Relaxed crystal structures

B4As3P (P63mc), relaxed in r2SCAN+rVV10:
{"group": "P6_3mc", "cell": {"a": 6.63, "c": 5.495}, "sites": [["B", "2b", "1/3", "2/3", 0.013], ["B", "6c", 0.8282, 0.1718, 0.9952], ["P", "2b", "1/3", "2/3", 0.3738], ["As", "6c", 0.8318, 0.1682, 0.3736]]}

B4AsP3 (P3m1), relaxed in r2SCAN+rVV10:
{"group": "P3m1", "cell": {"a": 3.23, "c": 10.723}, "sites": [["B", "1b", "1/3", "2/3", 0], ["As", "1b", "1/3", "2/3", 0.1944], ["B", "1c", "2/3", "1/3", 0.2638], ["P", "1c", "2/3", "1/3", 0.4469], ["B", "1b", "1/3", "2/3", 0.5084], ["P", "1b", "1/3", "2/3", 0.6932], ["B", "1c", "2/3", "1/3", 0.7547], ["P", "1c", "2/3", "1/3", 0.9398]]}

B4AsP3 (I-42m), relaxed in r2SCAN+rVV10:
{"group": "I-42m", "cell": {"a": 4.591, "c": 9.177}, "sites": [["As", "2a", 0, 0, 0], ["P", "2b", 0, 0, 0.5], ["P", "4d", 0, 0.5, 0.25], ["B", "8i", 0.259, 0.259, 0.1281]]}

BP (P63mc), relaxed in r2SCAN+rVV10:
{"group": "P6_3mc", "cell": {"a": 3.195, "c": 10.516}, "sites": [["B", "2a", 0, 0, 0], ["P", "2a", 0, 0, 0.1861], ["B", "2b", "1/3", "2/3", 0.2486], ["P", "2b", "1/3", "2/3", 0.4372]]}
